Relaxed structures from a DFT study of N on C's site in SiC (P63mc)

They can include metastable forms and reference structures, such as a clean host or a free molecule. Learned potentials proposed many of the starting structures, and made any amorphous part.

A periodic cell (C79NSi80, charge +1), relaxed in HSE06:
160
Lattice="-6.1457 10.6446 0 7.6821 -2.6612 -10.0564 -12.2914 -5.3223 0" pbc="T T T"
C -3.079 -5.325 -8.151
C -7.682 -2.66 -8.169
C -4.609 -2.658 -8.173
C -1.539 -2.661 -8.172
C 1.534 -2.661 -8.171
C 4.607 -2.661 -8.171
C -9.219 0.002 -8.17
C -6.145 0.001 -8.172
C -3.072 0.002 -8.172
C 0 0 -8.171
C 3.074 0 -8.169
C -10.755 2.668 -8.15
C -7.68 2.661 -8.173
C -4.609 2.662 -8.173
C -1.536 2.663 -8.172
C 1.536 2.662 -8.171
C -6.148 5.321 -8.172
C -3.075 5.322 -8.172
C 0 5.324 -8.171
C -6.139 -5.325 -8.149
Si -4.61 -6.209 -7.564
Si -6.145 -3.539 -7.546
Si -3.075 -3.54 -7.546
Si -0.002 -3.548 -7.544
Si -7.681 -0.885 -7.544
Si -4.609 -0.882 -7.544
Si -1.537 -0.885 -7.543
Si 1.535 -0.888 -7.542
Si 4.603 -0.891 -7.545
Si -9.212 1.772 -7.546
Si -6.143 1.774 -7.544
Si -3.072 1.776 -7.542
Si -0.001 1.775 -7.542
Si 3.071 1.775 -7.543
Si -7.678 4.431 -7.546
Si -4.611 4.434 -7.543
Si -1.539 4.436 -7.543
Si 1.535 4.435 -7.543
Si -3.078 7.095 -7.543
Si -0.008 7.094 -7.546
C -7.664 -6.214 -5.653
C -6.134 -3.559 -5.653
C -3.089 -3.561 -5.653
C -9.217 -3.548 -5.651
C -10.756 -0.884 -5.651
C -7.681 -0.885 -5.652
C -4.609 -0.886 -5.651
C -1.54 -0.891 -5.651
C 1.541 -0.888 -5.651
C -12.288 1.794 -5.653
C -9.224 1.792 -5.653
C -6.147 1.776 -5.651
C -3.073 1.777 -5.651
C -0.001 1.774 -5.65
N -10.756 4.436 -5.653
C -7.703 4.43 -5.654
C -4.617 4.435 -5.651
C -1.537 4.442 -5.651
C -6.151 7.095 -5.652
C -3.075 7.097 -5.65
Si -9.218 -5.319 -5.027
Si -6.164 -5.311 -5.025
Si -7.685 -2.66 -5.027
Si -4.61 -2.652 -5.023
Si -1.536 -2.662 -5.027
Si -12.29 0.001 -5.027
Si -9.221 -0.001 -5.027
Si -6.144 0.002 -5.027
Si -3.071 0.003 -5.027
Si 0.001 -0.001 -5.028
Si -10.755 2.641 -5.025
Si -7.676 2.658 -5.022
Si -4.608 2.662 -5.026
Si -1.535 2.664 -5.027
Si 1.535 2.661 -5.028
Si -9.202 5.333 -5.025
Si -6.148 5.325 -5.027
Si -3.077 5.322 -5.027
Si -4.612 7.984 -5.027
Si -1.544 7.98 -5.023
C -10.755 2.676 -3.159
C -12.279 5.315 -3.159
C -9.232 5.315 -3.159
C -9.217 -5.324 -3.144
C -10.755 -2.661 -3.142
C -7.681 -2.661 -3.144
C -4.61 -2.66 -3.142
C -12.292 0.003 -3.143
C -9.218 0.001 -3.144
C -6.145 0 -3.143
C -3.072 0.001 -3.141
C 0 -0.001 -3.141
C -13.829 2.66 -3.143
C -7.681 2.66 -3.142
C -4.609 2.661 -3.141
C -1.536 2.662 -3.141
C -6.15 5.32 -3.144
C -3.075 5.321 -3.141
C -7.685 7.982 -3.143
C -4.612 7.982 -3.141
Si -10.755 -4.436 -2.514
Si -7.683 -4.435 -2.519
Si -12.291 -1.775 -2.513
Si -9.22 -1.776 -2.512
Si -6.146 -1.772 -2.511
Si -3.072 -1.771 -2.512
Si -13.831 0.885 -2.512
Si -10.755 0.886 -2.519
Si -7.68 0.885 -2.511
Si -4.608 0.887 -2.512
Si -1.535 0.888 -2.513
Si -15.367 3.546 -2.512
Si -12.296 3.545 -2.512
Si -9.213 3.545 -2.511
Si -6.143 3.547 -2.511
Si -3.071 3.547 -2.51
Si -10.754 6.215 -2.511
Si -7.681 6.21 -2.517
Si -4.61 6.208 -2.512
Si -6.146 8.871 -2.511
C -10.754 -4.436 -0.619
C -12.29 -1.773 -0.619
C -9.221 -1.775 -0.617
C -6.146 -1.774 -0.622
C -13.828 0.887 -0.623
C -10.754 0.892 -0.629
C -7.682 0.887 -0.622
C -4.609 0.887 -0.621
C -1.535 0.888 -0.617
C -15.364 3.547 -0.623
C -12.29 3.549 -0.626
C -9.218 3.549 -0.625
C -6.144 3.547 -0.621
C -3.069 3.546 -0.615
C -13.823 6.207 -0.629
C -10.754 6.209 -0.626
C -7.685 6.208 -0.627
C -4.61 6.209 -0.621
C -9.219 8.871 -0.622
C -6.146 8.873 -0.616
Si -13.824 -2.662 0
Si -10.758 -2.663 -0.001
Si -7.681 -2.662 -0.003
Si -12.291 0.004 -0.005
Si -9.219 0.002 -0.003
Si -6.146 0 0
Si -3.075 -0.001 -0.002
Si 0 0.003 -0.001
Si -13.828 2.661 -0.002
Si -10.754 2.663 -0.001
Si -7.681 2.66 0
Si -4.609 2.66 0
Si -15.361 5.32 -0.005
Si -12.29 5.322 -0.001
Si -9.219 5.322 0
Si -6.147 5.321 -0.001
Si -3.073 5.323 0
Si -10.756 7.984 -0.001
Si -7.685 7.983 -0.002
Si -4.609 7.983 -0.001

A periodic cell (C79NSi80, charge +1), relaxed in DD-r2SCAN (15.1% exact exchange):
160
Lattice="-6.1389 10.6329 0 7.6736 -2.6582 -10.0476 -12.2778 -5.3164 0" pbc="T T T"
C -7.673 -2.658 -8.162
C -4.604 -2.655 -8.166
C -1.538 -2.659 -8.164
C 1.532 -2.658 -8.164
C 4.602 -2.658 -8.164
C -9.209 0.002 -8.163
C -6.138 0.001 -8.165
C -3.069 0.002 -8.165
C -0.001 0 -8.164
C 3.07 0 -8.162
C -7.672 2.658 -8.166
C -4.604 2.659 -8.166
C -1.535 2.66 -8.165
C 1.534 2.659 -8.164
C -6.142 5.315 -8.164
C -3.072 5.316 -8.164
C -0.001 5.318 -8.164
C -6.133 -5.319 -8.143
C -3.077 -5.32 -8.144
C -10.744 2.666 -8.144
Si -4.605 -6.202 -7.559
Si -6.138 -3.536 -7.54
Si -3.072 -3.537 -7.539
Si -0.002 -3.544 -7.537
Si -7.673 -0.884 -7.537
Si -4.604 -0.882 -7.537
Si -1.536 -0.885 -7.536
Si 1.533 -0.887 -7.536
Si 4.598 -0.89 -7.539
Si -9.202 1.77 -7.54
Si -6.136 1.772 -7.537
Si -3.069 1.774 -7.535
Si -0.001 1.773 -7.535
Si 3.067 1.773 -7.536
Si -7.67 4.426 -7.539
Si -4.606 4.43 -7.536
Si -1.538 4.431 -7.536
Si 1.533 4.43 -7.536
Si -3.074 7.087 -7.536
Si -0.008 7.086 -7.539
C -7.656 -6.207 -5.648
C -6.127 -3.556 -5.648
C -3.085 -3.558 -5.648
C -9.208 -3.544 -5.646
C -10.745 -0.883 -5.646
C -7.673 -0.884 -5.647
C -4.605 -0.885 -5.646
C -1.538 -0.89 -5.646
C 1.538 -0.887 -5.646
C -12.274 1.792 -5.648
C -9.214 1.79 -5.648
C -6.141 1.774 -5.646
C -3.07 1.775 -5.646
C -0.002 1.772 -5.645
N -10.745 4.431 -5.649
C -7.695 4.426 -5.648
C -4.612 4.43 -5.646
C -1.536 4.437 -5.646
C -6.144 7.087 -5.646
C -3.072 7.089 -5.645
Si -9.209 -5.314 -5.022
Si -6.159 -5.305 -5.02
Si -7.677 -2.658 -5.022
Si -1.534 -2.659 -5.022
Si -4.605 -2.649 -5.018
Si -9.211 -0.002 -5.022
Si -6.138 0.002 -5.022
Si -3.069 0.003 -5.022
Si 0 -0.001 -5.023
Si -10.744 2.637 -5.02
Si -7.668 2.655 -5.018
Si -4.604 2.659 -5.022
Si -1.534 2.66 -5.023
Si 1.533 2.658 -5.024
Si -9.191 5.328 -5.02
Si -6.141 5.319 -5.022
Si -3.074 5.316 -5.022
Si 0 5.316 -5.022
Si -4.607 7.975 -5.022
Si -1.543 7.971 -5.018
C -10.743 2.672 -3.157
C -12.266 5.309 -3.157
C -9.222 5.309 -3.156
C -9.207 -5.318 -3.141
C -10.744 -2.659 -3.14
C -7.673 -2.659 -3.141
C -4.605 -2.657 -3.14
C -12.279 0.002 -3.141
C -9.209 0.001 -3.141
C -6.139 0 -3.14
C -3.069 0.001 -3.139
C 0 -0.001 -3.139
C -13.815 2.657 -3.14
C -7.673 2.657 -3.139
C -4.604 2.658 -3.138
C -1.535 2.659 -3.138
C -6.143 5.314 -3.141
C -3.072 5.315 -3.139
C -7.677 7.973 -3.14
C -4.607 7.973 -3.139
Si -10.744 -4.431 -2.512
Si -7.675 -4.43 -2.516
Si -12.278 -1.773 -2.511
Si -9.21 -1.774 -2.51
Si -6.139 -1.77 -2.509
Si -3.069 -1.77 -2.509
Si -13.816 0.884 -2.51
Si -10.743 0.884 -2.516
Si -7.671 0.884 -2.509
Si -4.603 0.886 -2.509
Si -1.534 0.886 -2.511
Si -15.351 3.542 -2.51
Si -12.283 3.541 -2.51
Si -9.203 3.541 -2.509
Si -6.136 3.543 -2.509
Si -3.068 3.543 -2.508
Si -10.743 6.208 -2.509
Si -7.672 6.203 -2.514
Si -4.605 6.201 -2.51
Si -6.14 8.861 -2.509
C -10.742 -4.431 -0.619
C -12.277 -1.771 -0.618
C -9.211 -1.774 -0.617
C -6.139 -1.772 -0.621
C -13.813 0.886 -0.622
C -10.743 0.891 -0.628
C -7.673 0.886 -0.621
C -4.604 0.886 -0.62
C -1.534 0.886 -0.617
C -15.348 3.543 -0.622
C -12.277 3.545 -0.626
C -9.208 3.545 -0.625
C -6.138 3.543 -0.621
C -3.066 3.543 -0.615
C -13.808 6.2 -0.628
C -10.743 6.202 -0.625
C -7.677 6.201 -0.626
C -4.605 6.202 -0.621
C -9.209 8.861 -0.622
C -6.14 8.863 -0.616
Si -10.746 -2.66 -0.002
Si -7.673 -2.659 -0.002
Si -12.278 0.004 -0.004
Si -9.209 0.002 -0.002
Si -6.139 0 0
Si -3.072 -0.001 -0.002
Si 0 0.003 -0.001
Si -13.813 2.658 -0.002
Si -10.742 2.66 -0.001
Si -7.673 2.658 0
Si -4.605 2.657 0.001
Si -1.532 2.657 -0.001
Si -15.345 5.314 -0.005
Si -12.276 5.316 -0.001
Si -9.209 5.316 0
Si -6.14 5.315 -0.001
Si -3.07 5.317 0
Si -10.744 7.975 0
Si -7.676 7.974 -0.001
Si -4.604 7.974 0

A periodic cell (C79NSi80, charge +1), relaxed in r2SCAN:
160
Lattice="-6.1558 10.6621 0 7.6947 -2.6655 -10.0771 -12.3115 -5.3311 0" pbc="T T T"
C -6.15 -5.334 -8.167
C -3.085 -5.334 -8.169
C -7.694 -2.665 -8.187
C -4.617 -2.663 -8.19
C -1.542 -2.666 -8.189
C 1.537 -2.666 -8.188
C 4.614 -2.666 -8.188
C -9.234 0.002 -8.187
C -6.155 0.001 -8.19
C -3.078 0.002 -8.19
C -0.001 0 -8.188
C 3.079 0 -8.186
C -10.773 2.673 -8.168
C -7.693 2.666 -8.19
C -4.617 2.666 -8.19
C -1.539 2.667 -8.189
C 1.538 2.667 -8.188
C -6.159 5.33 -8.189
C -3.08 5.331 -8.189
C -0.001 5.333 -8.188
Si -4.618 -6.219 -7.583
Si -0.002 -3.554 -7.559
Si -6.155 -3.546 -7.562
Si -3.081 -3.547 -7.562
Si -7.694 -0.887 -7.559
Si -4.617 -0.884 -7.559
Si -1.54 -0.887 -7.558
Si 1.537 -0.889 -7.558
Si 4.61 -0.893 -7.561
Si -9.227 1.775 -7.562
Si -6.153 1.777 -7.559
Si -3.078 1.779 -7.558
Si -0.002 1.777 -7.557
Si 3.076 1.778 -7.558
Si -7.691 4.438 -7.562
Si -4.619 4.442 -7.559
Si -1.542 4.443 -7.558
Si 1.537 4.442 -7.558
Si -3.083 7.106 -7.558
Si -0.008 7.106 -7.561
C -7.678 -6.224 -5.664
C -9.233 -3.554 -5.663
C -6.144 -3.565 -5.665
C -3.094 -3.567 -5.665
C -10.774 -0.886 -5.662
C -7.694 -0.886 -5.663
C -4.617 -0.888 -5.663
C -1.542 -0.893 -5.663
C 1.543 -0.889 -5.662
C -12.308 1.796 -5.665
C -9.239 1.795 -5.665
C -6.158 1.778 -5.663
C -3.079 1.78 -5.662
C -0.002 1.777 -5.662
N -10.774 4.443 -5.665
C -7.716 4.438 -5.665
C -4.625 4.442 -5.663
C -1.54 4.449 -5.663
C -6.161 7.107 -5.663
C -3.08 7.109 -5.662
Si -9.234 -5.328 -5.037
Si -6.177 -5.318 -5.034
Si -7.699 -2.665 -5.037
Si -4.617 -2.657 -5.033
Si -1.538 -2.667 -5.036
Si -9.237 -0.002 -5.036
Si -6.155 0.002 -5.037
Si -3.077 0.003 -5.037
Si 0 -0.001 -5.038
Si -10.774 2.643 -5.034
Si -7.689 2.662 -5.032
Si -4.616 2.666 -5.036
Si -1.539 2.668 -5.037
Si 1.537 2.665 -5.038
Si -9.215 5.343 -5.034
Si -6.158 5.334 -5.036
Si -3.082 5.331 -5.037
Si 0 5.331 -5.037
Si -4.619 7.997 -5.037
Si -1.547 7.993 -5.033
C -9.232 -5.333 -3.15
C -7.694 -2.666 -3.15
C -12.312 0.002 -3.15
C -9.234 0.001 -3.15
C -10.773 2.68 -3.166
C -12.3 5.324 -3.166
C -9.247 5.324 -3.165
C -6.16 5.329 -3.15
C -10.773 -2.666 -3.149
C -4.618 -2.664 -3.149
C -6.156 0 -3.149
C -3.078 0.001 -3.148
C 0 -0.001 -3.148
C -13.853 2.664 -3.149
C -7.694 2.664 -3.149
C -4.616 2.665 -3.148
C -1.539 2.666 -3.148
C -3.081 5.33 -3.148
C -7.698 7.995 -3.15
C -4.62 7.995 -3.148
Si -10.773 -4.443 -2.519
Si -7.696 -4.442 -2.523
Si -12.312 -1.778 -2.519
Si -9.236 -1.779 -2.517
Si -6.156 -1.775 -2.516
Si -3.078 -1.774 -2.517
Si -13.854 0.886 -2.517
Si -10.773 0.886 -2.523
Si -7.693 0.887 -2.516
Si -4.616 0.889 -2.517
Si -1.538 0.889 -2.518
Si -15.393 3.552 -2.517
Si -12.317 3.55 -2.517
Si -9.228 3.551 -2.517
Si -6.153 3.552 -2.516
Si -3.077 3.552 -2.516
Si -10.772 6.225 -2.517
Si -7.693 6.22 -2.522
Si -4.618 6.219 -2.517
Si -6.156 8.886 -2.516
C -10.772 -4.443 -0.621
C -12.311 -1.776 -0.62
C -9.236 -1.778 -0.619
C -6.157 -1.777 -0.623
C -13.851 0.889 -0.624
C -10.772 0.893 -0.63
C -7.695 0.888 -0.623
C -4.617 0.888 -0.623
C -1.538 0.889 -0.619
C -15.39 3.553 -0.624
C -12.311 3.554 -0.628
C -9.233 3.555 -0.627
C -6.155 3.553 -0.622
C -3.075 3.552 -0.616
C -13.846 6.217 -0.63
C -10.772 6.219 -0.627
C -7.698 6.218 -0.628
C -4.618 6.219 -0.622
C -9.234 8.885 -0.623
C -6.157 8.887 -0.618
Si -13.848 -2.667 -0.001
Si -10.776 -2.667 -0.002
Si -7.694 -2.667 -0.002
Si -12.312 0.004 -0.004
Si -9.234 0.002 -0.002
Si -6.156 0 0
Si -3.081 -0.001 -0.002
Si 0 0.003 -0.001
Si -13.851 2.665 -0.001
Si -10.772 2.667 -0.001
Si -7.694 2.665 0
Si -4.617 2.664 0.001
Si -15.387 5.329 -0.004
Si -12.31 5.33 -0.001
Si -9.235 5.331 0
Si -6.157 5.33 -0.001
Si -3.079 5.332 0
Si -10.774 7.997 0
Si -7.698 7.996 -0.001
Si -4.617 7.996 0
